Relaxed structures: HfS3 on ZrSe3

In the stack, the two sheets are strained by up to about 3% to share a cell.

The stack (Hf16S48Se42Zr14), relaxed in r2SCAN+rVV10:
120
Lattice="11.7299 0 0 -1.7942 12.3839 0 0 0 29.5949" pbc="T T F"
Se 7.979 0.279 7.009
Se 5.746 1.017 7.028
Se 2.697 2.048 7.011
Se 0.464 2.785 7.028
Se 9.142 3.816 7.009
Se 6.909 4.553 7.028
Se 3.86 5.586 7.01
Se 1.627 6.325 7.028
Se 10.306 7.355 7.008
Se 8.072 8.092 7.029
Se 5.02 9.124 7.008
Se 2.787 9.864 7.028
Se -0.261 10.894 7.009
Se 9.235 11.631 7.029
Zr 1.006 0.644 8.661
Zr 7.454 2.414 8.661
Zr 2.17 4.184 8.661
Zr 8.617 5.952 8.661
Zr 3.333 7.723 8.661
Zr 9.779 9.49 8.661
Zr 4.495 11.261 8.661
Se 10.094 1.529 9.587
Se 4.812 3.299 9.592
Se -0.47 5.066 9.586
Se 5.974 6.837 9.591
Se 0.693 8.607 9.588
Se 7.136 10.374 9.59
Se 1.857 12.144 9.591
Se 6.876 0.643 10.654
Se 1.595 2.412 10.653
Se 8.039 4.182 10.653
Se 2.757 5.95 10.654
Se 9.201 7.72 10.652
Se 3.918 9.489 10.655
Se -1.364 11.258 10.652
Zr 4.237 1.527 11.584
Zr 10.682 3.296 11.575
Zr 5.398 5.067 11.584
Zr 0.118 6.835 11.574
Zr 6.557 8.606 11.583
Zr 1.28 10.373 11.582
Zr 7.723 12.14 11.579
Se 2.541 0.13 13.224
Se 11.232 1.155 13.194
Se 8.996 1.89 13.231
Se 5.941 2.922 13.224
Se 3.709 3.665 13.236
Se 0.657 4.696 13.206
Se 10.153 5.435 13.211
Se 7.109 6.46 13.206
Se 4.875 7.2 13.25
Se 1.814 8.233 13.227
Se -0.421 8.968 13.216
Se 8.271 9.997 13.205
Se 6.04 10.739 13.25
Se 2.979 11.773 13.234
S 7.335 0.554 16.691
S 11.404 0.866 16.737
S 4.178 2.097 16.698
S 8.244 2.419 16.731
S 1.019 3.64 16.707
S 5.089 3.96 16.721
S 9.587 5.184 16.725
S 1.934 5.502 16.703
S 6.433 6.731 16.735
S 10.503 7.046 16.699
S 3.28 8.283 16.72
S 7.342 8.596 16.701
S 0.122 9.837 16.715
S 4.189 10.148 16.709
S 8.696 11.388 16.697
S 1.038 11.698 16.732
Hf 9.362 0.699 18.288
Hf 6.207 2.248 18.286
Hf 3.052 3.796 18.284
Hf -0.103 5.346 18.285
Hf 8.47 6.897 18.289
Hf 5.312 8.446 18.289
Hf 2.157 9.988 18.291
Hf -1.003 11.534 18.291
S 1.924 1.472 19.162
S 10.496 3.023 19.162
S 7.339 4.573 19.163
S 4.181 6.121 19.163
S 1.026 7.664 19.161
S 9.598 9.214 19.159
S 6.442 10.765 19.16
S 3.286 12.313 19.162
S 7.785 1.476 20.155
S 4.629 3.023 20.154
S 1.473 4.569 20.152
S 10.047 6.119 20.154
S 6.89 7.67 20.156
S 3.734 9.216 20.156
S 0.576 10.76 20.156
S 9.147 12.308 20.156
Hf 3.501 0.701 21.03
Hf 0.344 2.248 21.029
Hf 8.918 3.797 21.029
Hf 5.761 5.345 21.029
Hf 2.604 6.892 21.03
Hf -0.553 8.44 21.029
Hf 8.021 9.988 21.029
Hf 4.864 11.538 21.03
S 1.464 0.542 22.603
S 5.535 0.855 22.609
S 10.04 2.087 22.601
S 2.377 2.406 22.605
S 6.882 3.636 22.598
S 10.95 3.951 22.608
S 3.724 5.183 22.601
S 7.796 5.499 22.607
S 0.567 6.734 22.603
S 4.637 7.047 22.608
S 9.143 8.279 22.601
S 1.48 8.598 22.605
S 5.985 9.828 22.598
S 10.053 10.143 22.608
S 2.827 11.375 22.601
S 6.899 11.691 22.607
